Relaxed structures: amorphous Si73La15B12 oxide

A learned potential made each cell by melting and quenching, and DFT then relaxed it at 0 K.

A cell of the glass, with its volume free (B4La6O67Si26), relaxed in r2SCAN+rVV10:
103
Lattice="11.2752 0 0 0 11.2752 0 0 0 11.2752" pbc="T T T"
O 0.604 6.079 0.318
O 9.16 6.603 0.36
O 0.634 8.923 0.439
Si 10.403 5.527 0.543
O 3.356 2.974 0.577
O 9.616 10.371 0.605
O 10.739 1.752 0.665
O 4.85 5.282 0.938
O 3.591 10.467 1.078
O 7.757 1.424 1.303
La 5.67 3.337 1.72
O 5.479 0.409 1.838
O 2.994 6.758 1.851
B 4.515 10.654 2
Si 4.56 6.405 2.107
O 5.724 7.501 2.051
O 10.284 5.327 2.182
Si 9.36 10.201 2.195
Si 10.718 1.574 2.26
O 7.77 4.502 2.33
Si 6.972 0.548 2.437
La 0.762 7.636 2.444
O 9.735 8.713 2.639
O 7.765 10.429 2.621
O 1.014 1.548 2.666
La 7.783 7.194 2.812
O 10.124 0.2 2.865
O 9.916 2.816 2.922
Si 9.238 4.286 2.929
O 4.662 9.931 3.155
O 4.77 5.51 3.528
O 2.119 8.995 3.454
O 6.803 1.664 3.655
O 3.423 1.268 3.963
Si 1.859 1.811 3.983
Si 3.579 9.127 4.068
O 1.77 3.383 4.295
O 9.274 4.879 4.449
O 4.222 7.768 4.614
O 6.753 6.825 4.707
Si 5.202 6.49 4.813
O 0.909 5.794 4.927
O 10.676 7.814 5.103
O 1.515 0.81 5.289
Si 7.07 1.841 5.275
Si 3.144 0.38 5.359
O 3.445 10.103 5.384
O 8.421 2.682 5.474
Si 1.127 4.27 5.482
O 8.693 9.687 5.55
O 7.135 0.34 5.794
Si 9.395 3.924 5.765
O 10.987 3.564 5.909
Si 0.491 6.975 6.001
O 5.859 2.516 6.12
Si 9.691 8.604 6.195
O 4.813 5.849 6.259
O 1.737 7.853 6.414
O 2.207 4.455 6.65
Si 8.319 10.88 6.624
O 3.788 1.001 6.655
O 8.74 7.414 6.793
O 9.512 0.58 6.996
O 8.9 4.722 7.072
Si 4.957 1.868 7.332
O 11.015 6.26 7.277
O 10.653 9.275 7.251
B 2.498 8.529 7.359
Si 9.387 6.178 7.588
La 0.313 0.046 7.682
Si 4.455 6.488 7.697
O 3.686 7.907 7.656
O 1.726 2.359 7.895
Si 2.829 3.885 8.042
O 2.147 9.646 8.017
O 7.59 10.265 7.961
O 4.245 3.077 8.112
O 5.734 0.854 8.312
O 3.537 5.406 8.532
O 5.777 6.899 8.554
B 1.089 2.834 8.978
Si 6.464 10.829 8.969
O 8.969 6.283 9.132
O 5.47 9.586 9.342
O 11.187 2.346 9.433
O 1.801 3.95 9.443
Si 5.635 7.986 9.78
O 0.217 10.655 9.918
O 9.727 8.609 10.055
O 8.743 2.063 10.212
O 2.805 1.047 10.314
Si 8.691 7.402 10.267
O 7.052 0.097 10.376
O 4.232 7.694 10.54
O 7.141 7.852 10.477
La 2.645 9.852 10.456
Si 10.176 2.581 10.681
O 6.218 2.647 10.948
Si 10.698 9.645 10.879
Si 7.388 1.57 10.953
La 2.893 5.628 10.973
B 3.106 1.977 11.102
O 10.096 4.149 11.054

A cell of the glass, with its volume free (B5La5O67Si26), relaxed in r2SCAN+rVV10:
103
Lattice="11.2961 0 0 0 11.2961 0 0 0 11.2961" pbc="T T T"
O 1.206 4.64 0.01
B 5.054 4.925 0.148
O 5.042 6.464 0.066
O 3.208 10.046 0.104
O 7.584 7.099 0.388
O 3.873 4.333 0.613
Si 0.845 1.488 0.788
O 2.264 2.295 0.756
Si 8.763 8.104 0.862
Si 6.305 6.464 1.119
O 6.176 4.829 1.23
O 8.171 9.565 1.253
O 1.172 11.292 1.341
O 8.413 2.778 1.607
Si 2.566 10.446 1.574
O 9.537 0.452 1.749
O 11.159 2.378 1.786
O 10.069 5.133 1.757
La 6.154 2.446 1.962
O 9.51 7.639 2.191
O 2.236 8.992 2.237
Si 9.647 2.002 2.271
Si 8.569 10.644 2.384
O 3.496 0.021 2.521
O 6.175 7.197 2.541
O 0.658 6.865 2.607
Si 10.403 6.35 2.689
O 7.214 0.184 2.818
Si 1.48 8.061 3.29
O 9.348 10.066 3.677
B 6.316 0.087 3.909
O 9.64 2.103 3.903
O 5.143 5.291 3.979
O 5.483 1.135 4.068
Si 6.075 6.645 4.055
O 0.48 9.001 4.159
O 10.05 6.21 4.289
O 2.543 7.381 4.331
O 0.16 0.283 4.481
Si 10.711 10.12 4.549
La 3.136 0.664 4.661
O 3.147 3.631 4.713
O 7.473 6.134 4.654
O 6.412 10.239 4.653
O 0.81 2.734 4.804
Si 10.798 1.74 4.984
O 5.427 7.791 4.958
Si 4.405 4.557 5.202
O 3.856 9.962 5.253
Si 8.891 6.509 5.363
O 1.292 5.36 5.497
Si 5.302 9.334 5.452
Si 1.728 3.804 5.562
Si 2.378 6.568 5.697
O 8.763 8.081 5.762
O 5.395 3.506 5.888
O 3.779 5.766 6.137
O 10.256 9.902 6.101
O 10.355 1.72 6.486
B 9.192 9.116 6.502
O 9.133 5.684 6.725
O 1.954 7.561 6.902
O 2.107 0.513 6.981
O 7.282 1.919 7.012
O 5.731 9.232 7.027
O 2.091 3.442 7.101
Si 6.258 3.182 7.207
O 6.977 4.546 7.627
O 8.606 9.506 7.685
O 4.181 11.103 7.901
B 2.831 11.161 7.907
Si 8.238 5.537 8.108
La 0.214 1.237 8.386
Si 7.557 1.169 8.44
O 5.234 2.699 8.391
O 7.426 6.902 8.422
Si 5.428 10.162 8.351
O 9.027 0.455 8.541
Si 1.644 7.197 8.459
B 9.283 10.397 8.456
Si 1.724 4.046 8.608
O 2.031 5.651 8.607
O 6.586 11.223 8.695
O 0.222 3.574 8.823
La 5.351 6.949 8.936
O 0.123 7.583 8.863
O 2.121 10.614 9.003
O 10.407 10.043 9.146
O 9.038 4.978 9.347
O 2.706 8.058 9.377
O 5.189 9.113 9.517
O 7.429 2.315 9.599
O 2.767 3.368 9.66
Si 5.86 2.86 9.907
Si 10.898 8.697 9.938
O 5.609 4.469 10.18
Si 2.359 9.481 10.167
O 0.062 1.546 10.685
O 0.88 9.168 10.783
O 9.731 8.157 10.865
La 10.277 4.07 11.014
O 5.423 2.047 11.203
Si 2.501 3.721 11.276

A cell of the glass, with its volume free (B4La6O67Si26), relaxed in r2SCAN+rVV10:
103
Lattice="11.3833 0 0 0 11.3833 0 0 0 11.3833" pbc="T T T"
Si 11.118 7.123 0.046
O 1.393 7.28 0.047
O 5.572 0.301 0.074
O 5.934 9.145 0.141
Si 6.803 10.543 0.089
O 10.826 3.616 0.181
O 2.099 3.536 0.317
O 10.587 8.62 0.532
Si 4.373 8.872 0.628
O 7.097 2.47 0.941
Si 7.65 3.963 1.122
O 1.013 10.748 1.055
O 3.478 1.373 1.249
O 10.9 6.031 1.244
O 4.061 7.477 1.307
Si 4.615 0.252 1.403
Si 3.105 2.93 1.424
O 4.391 3.886 1.519
O 7.589 10.821 1.489
Si 10.561 4.439 1.553
Si 0.037 9.511 1.564
O 3.985 10.162 1.556
O 9.052 4.166 1.975
O 6.661 4.916 2.048
La 2.428 6.308 2.306
Si 0.711 0.085 2.542
O 1.017 8.504 2.45
O 0.281 4.035 2.643
O 0.537 1.637 2.666
O 10.711 10.51 2.674
O 5.519 0.444 2.764
Si 5.32 4.435 2.785
Si 7.157 0.154 2.856
O 2.448 3.06 2.904
B 0.984 2.905 3.221
O 7.799 1.533 3.414
O 4.378 5.469 3.575
O 1.842 10.797 3.586
O 5.704 3.17 3.82
Si 1.713 9.142 3.844
O 7.602 10.459 3.973
O 2.923 8.134 4.085
Si 6.972 2.377 4.523
O 1.475 5.576 4.486
O 0.961 2.959 4.675
La 3.543 1.894 4.958
O 0.565 8.982 4.956
O 8.615 8.385 5.09
Si 8.566 9.997 5.156
O 8.013 3.29 5.288
Si 0.586 4.461 5.266
O 10.362 4.644 5.331
O 10.112 10.437 5.371
O 6.215 1.235 5.489
O 8.014 5.838 5.578
La 3.373 6.34 5.697
B 11.069 9.556 5.795
Si 8.869 4.491 5.99
Si 7.937 7.344 6.136
O 6.345 7.827 6.237
O 4.314 3.519 6.279
O 7.885 10.62 6.522
O 2.932 0.677 6.612
O 5.359 10.33 6.636
Si 6.5 0.153 6.733
O 1.246 4.472 6.775
O 1.741 7.23 6.926
O 2.37 9.795 6.971
O 11.199 9.218 7.137
Si 5.631 8.872 7.271
B 2.362 11.117 7.383
Si 1.356 8.633 7.523
O 8.912 4.276 7.567
O 8.62 7.52 7.57
O 4.325 8.002 7.745
O 0.521 2.174 7.825
O 4.45 5.453 7.825
Si 4.383 3.767 7.881
O 6.618 0.866 8.109
Si 1.363 3.536 8.079
O 2.923 3.312 8.454
O 6.504 9.056 8.643
O 1.71 11.373 8.568
Si 4.492 6.732 8.793
Si 0.448 0.943 8.924
O 5.543 3.347 8.868
La 9.168 9.676 8.856
O 10.445 0.169 8.964
O 1.324 8.567 9.157
La 8.685 5.755 9.288
O 0.766 4.194 9.454
O 5.919 6.901 9.55
B 6.777 8.022 9.568
O 3.195 6.643 9.727
La 7.055 2.099 9.988
O 10.543 6.808 10.013
Si 2.32 7.917 10.233
O 7.955 7.977 10.169
O 7.794 10.914 10.302
O 0.78 1.681 10.36
O 3.396 9.023 10.697
Si 0.784 3.231 10.765
O 7.874 4.445 10.968

A cell of the glass, with its volume free (B4La4O64Si26), relaxed in r2SCAN+rVV10:
98
Lattice="11.0337 0 0 0 11.0337 0 0 0 11.0337" pbc="T T T"
O 1.258 8.322 0.195
O 8.959 8.97 0.375
O 1.312 3.431 0.499
O 5.825 4.738 0.475
Si 9.06 10.617 0.478
O 10.525 0.161 0.598
Si 0.151 4.523 0.698
La 1.749 10.984 0.652
O 7.991 3.412 0.872
Si 4.485 4.145 1.174
O 0.694 5.933 1.276
Si 1.148 7.451 1.571
O 3.521 0.857 1.754
O 10.338 3.817 1.922
O 8.173 10.809 1.859
O 3.681 5.239 2.034
O 5.302 7.28 2.137
O 5.022 2.996 2.165
Si 8.78 3.353 2.244
O 2.624 7.591 2.185
O 0.127 8.219 2.581
Si 3.927 6.74 2.698
Si 4.334 1.686 2.816
O 9.03 1.82 2.819
B 8.486 0.546 2.916
O 8.853 6.383 2.903
La 7.337 8.166 2.875
O 1.212 0.431 3.146
O 8.388 4.152 3.581
O 5.468 0.933 3.677
La 0.481 2.543 3.941
B 8.886 5.469 3.855
O 3.327 2.31 4.031
O 5.867 9.409 4.031
O 8.34 10.952 4.108
Si 0.196 8.159 4.208
O 3.581 6.682 4.336
O 2.244 4.492 4.411
O 3.448 10.488 4.443
Si 1.88 10.742 4.429
Si 5.075 10.638 4.564
O 0.918 6.776 4.653
O 1.125 9.355 4.749
O 6.864 7.056 4.809
O 9.727 8.306 4.849
Si 3.428 3.532 5.074
O 9.51 5.608 5.099
Si 2.275 6.024 5.052
O 4.786 4.388 5.368
Si 8.555 0.488 5.599
O 10.167 0.765 5.638
O 1.446 0.722 5.686
O 7.818 1.9 5.731
O 10.928 3.516 5.81
O 5.415 10.977 6.133
B 9.594 8.058 6.218
Si 9.933 4.652 6.348
Si 6.929 7.365 6.335
B 0.267 0.448 6.353
O 2.866 3.161 6.556
O 7.989 10.433 6.638
O 2.3 5.724 6.669
O 8.484 7.597 6.831
Si 5.447 4.658 6.858
O 8.562 4.085 6.951
O 10.723 8.345 6.958
Si 7.682 2.787 7.083
O 6.264 6.043 7.111
O 6.141 8.622 7.088
O 6.158 3.273 7.218
Si 6.422 10.233 7.157
Si 2.737 4.423 7.602
O 10.544 5.438 7.641
O 0.196 10.914 7.56
O 4.279 4.844 8.01
Si 10.994 9.423 8.135
O 8.12 1.841 8.311
O 6.279 11.011 8.589
O 1.992 3.907 8.927
O 1.359 9.052 8.864
O 9.659 9.454 9.038
Si 10.637 5.859 9.19
Si 7.182 1.08 9.407
O 1.106 6.457 9.369
O 7.279 4.794 9.537
La 5.643 6.589 9.671
O 9.597 6.966 9.688
O 7.24 8.129 9.659
O 3.476 7.568 9.811
Si 1.912 7.8 9.767
Si 8.797 8.341 9.892
O 2.226 1.463 10.088
O 6.41 2.285 10.206
Si 2.324 3.024 10.293
O 10.443 4.675 10.309
O 8.126 0.279 10.406
Si 6.941 3.778 10.695
O 3.711 3.615 10.894

A cell of the glass, with its volume free (B4La6O65Si25), relaxed in r2SCAN+rVV10:
100
Lattice="11.475 0 0 0 11.475 0 0 0 11.475" pbc="T T T"
O 5.227 9.177 0.071
O 1.307 6.356 0.22
O 3.675 7.026 0.218
O 5.731 0.169 0.301
Si 6.457 10.18 0.362
O 5.36 2.793 0.636
O 10.477 6.628 0.575
O 0.099 2.394 0.821
O 7.229 4.707 0.811
Si 6.403 1.527 0.871
O 6.178 7.036 0.987
Si 10.098 8.078 1.173
La 2.948 4.675 1.341
O 0.516 11.37 1.701
O 2.524 1.473 1.786
Si 6.371 5.664 1.819
O 7.11 9.979 1.821
Si 0.811 1.507 1.907
O 11.28 8.837 1.98
O 8.931 7.808 2.241
O 5.036 4.987 2.344
O 6.978 1.377 2.357
O 2.293 9.58 2.382
Si 0.707 10.018 2.576
O 4.554 0.839 2.837
O 4.856 9.335 2.798
B 3.397 1.545 2.884
O 7.305 5.963 3.145
O 1.697 4.399 3.227
Si 6.373 9.705 3.238
Si 3.418 8.987 3.394
O 0.577 1.982 3.453
Si 8.141 7.323 3.536
Si 6.002 1.052 3.653
O 3.314 7.379 3.654
O 3.11 2.337 3.936
O 7.073 8.464 3.974
Si 1.624 3.07 4.105
O 0.487 10.357 4.131
O 6.394 11.025 4.164
O 6.043 2.219 4.696
O 9.039 6.929 4.79
O 3.278 9.743 4.823
B 3.573 6.875 4.938
La 6.412 4.408 5.093
O 4.577 6.107 5.325
O 10.327 9.034 5.562
O 1.434 3.185 5.713
Si 11.471 10.142 5.67
O 8.493 4.262 5.949
O 2.721 7.439 5.958
Si 9.507 7.75 6.122
Si 2.749 9.067 6.194
O 10.934 11.462 6.387
O 1.289 9.616 6.549
O 9.198 1.895 6.731
O 3.827 2.62 6.741
O 8.133 8.313 6.797
Si 2.415 3.39 6.989
Si 9.253 3.479 7.121
O 10.428 6.912 7.09
O 4.85 0.21 7.254
O 2.612 4.954 7.282
O 3.915 9.187 7.314
Si 9.751 0.532 7.394
O 6.076 4.95 7.438
O 8.544 10.905 7.365
Si 4.77 1.746 7.739
O 10.72 3.836 7.722
O 6.243 2.388 7.823
La 4.34 6.51 7.899
Si 7.935 9.509 7.869
La 0.468 5.747 8.147
O 6.341 9.648 8.126
Si 4.858 10.3 8.117
O 1.776 2.802 8.403
Si 6.735 3.837 8.395
O 8.337 3.723 8.515
O 10.287 0.798 8.883
O 4.134 1.909 9.233
O 8.82 9.004 9.166
O 2.353 6.934 9.308
O 4.184 10.525 9.519
Si 2.688 2.428 9.773
O 5.488 7.159 9.788
O 6.165 4.131 9.897
La 11.044 2.531 10.034
O 1.833 1.207 10.393
O 11.238 5.073 10.389
B 8.712 9.373 10.461
O 2.759 3.701 10.734
Si 2.277 7.416 10.846
O 7.634 10.173 10.769
O 1.908 8.945 11.049
Si 6.61 3.587 11.321
Si 5.187 7.555 11.282
La 2.999 10.891 11.336
O 7.545 2.216 11.351
B 11.457 5.972 11.358
O 9.596 8.998 11.425

A cell of the glass, with its volume free (B5La5O67Si26), relaxed in r2SCAN+rVV10:
103
Lattice="11.3465 0 0 0 11.3465 0 0 0 11.3465" pbc="T T T"
Si 0.217 4.622 0.273
Si 8.034 11.098 0.268
O 11.114 2.962 0.359
O 4.2 3.653 0.36
O 8.841 9.677 0.418
O 2.192 1.9 0.486
Si 5.707 3.079 0.709
O 0.108 0.275 0.759
Si 0.677 1.788 1.101
O 1.704 4.355 1.113
O 0.974 7.366 1.067
Si 2.846 3.236 1.169
O 3.857 8.778 1.162
Si 6.066 0.167 1.485
O 5.408 1.633 1.462
O 10.85 5.52 1.537
O 7.702 0.376 1.807
O 6.268 3.964 1.923
B 0.052 6.745 1.862
La 8.375 4.945 2.35
O 5.172 10.643 2.467
Si 4.541 9.131 2.571
O 0.785 1.983 2.69
O 3.195 2.806 2.733
O 8.105 7.083 2.652
O 10.939 7.353 2.99
O 5.701 8.119 2.992
La 9.774 10.769 3.065
O 7.893 9.658 3.329
Si 7.274 8.18 3.442
O 2.258 0.186 3.486
O 8.805 2.961 3.526
Si 2.212 1.829 3.731
O 3.393 9.134 3.702
La 5.606 3.021 3.936
O 0.797 9.424 3.994
Si 2.267 10.131 4.258
O 6.962 4.861 4.429
Si 11.263 8.106 4.371
O 9.896 0.807 4.668
O 3.725 1.717 4.842
O 4.194 4.62 4.849
Si 9.288 2.283 4.899
O 9.899 8.794 4.924
O 1.401 2.322 5.053
O 7.374 7.868 5.081
O 0.503 7.067 5.408
O 10.368 3.211 5.737
B 7.136 5.083 5.727
O 7.911 2.096 5.807
O 2.505 10.293 5.837
Si 8.567 8.597 5.879
Si 0.594 3.176 6.131
O 1.251 4.669 6.152
O 8.409 5.308 6.218
Si 4.018 1.772 6.445
Si 4.427 4.703 6.395
O 5.615 1.456 6.486
O 8.188 10.009 6.54
O 6.078 4.977 6.663
Si 0.762 6.103 6.682
B 2.129 11.218 6.767
O 3.996 3.276 7.112
O 9.002 7.679 7.142
Si 7.068 1.795 7.164
O 0.831 11.275 7.167
O 3.077 0.751 7.263
Si 9.164 6.101 7.374
O 3.866 5.771 7.481
O 10.74 5.811 7.497
O 0.84 2.539 7.613
O 1.822 6.929 7.564
B 3.187 6.972 7.615
O 3.856 8.129 7.792
Si 7.554 10.256 8.016
O 7.395 0.512 8.121
O 7.208 3.055 8.149
O 6.126 9.514 8.105
Si 0.239 1.107 8.153
O 10.017 1.301 8.218
O 8.5 5.665 8.802
Si 5.084 8.501 8.825
O 8.526 9.672 9.188
La 6.065 4.959 9.312
O 5.78 7.155 9.334
O 0.819 0.69 9.631
La 8.976 2.64 9.702
O 4.334 9.341 10.001
O 10.991 9.7 10.264
Si 9.014 5.974 10.366
O 9.583 7.494 10.415
Si 9.49 9.109 10.355
O 10.135 4.802 10.584
O 1.006 5.745 10.634
O 2.471 7.6 10.598
Si 0.672 10.867 10.73
O 8.916 0.775 10.843
O 6.607 3.035 10.757
Si 3.182 8.996 11.061
O 2.082 10.183 11.097
O 7.734 5.575 11.213
B 1.485 6.876 11.195
O 6.416 10.891 11.345
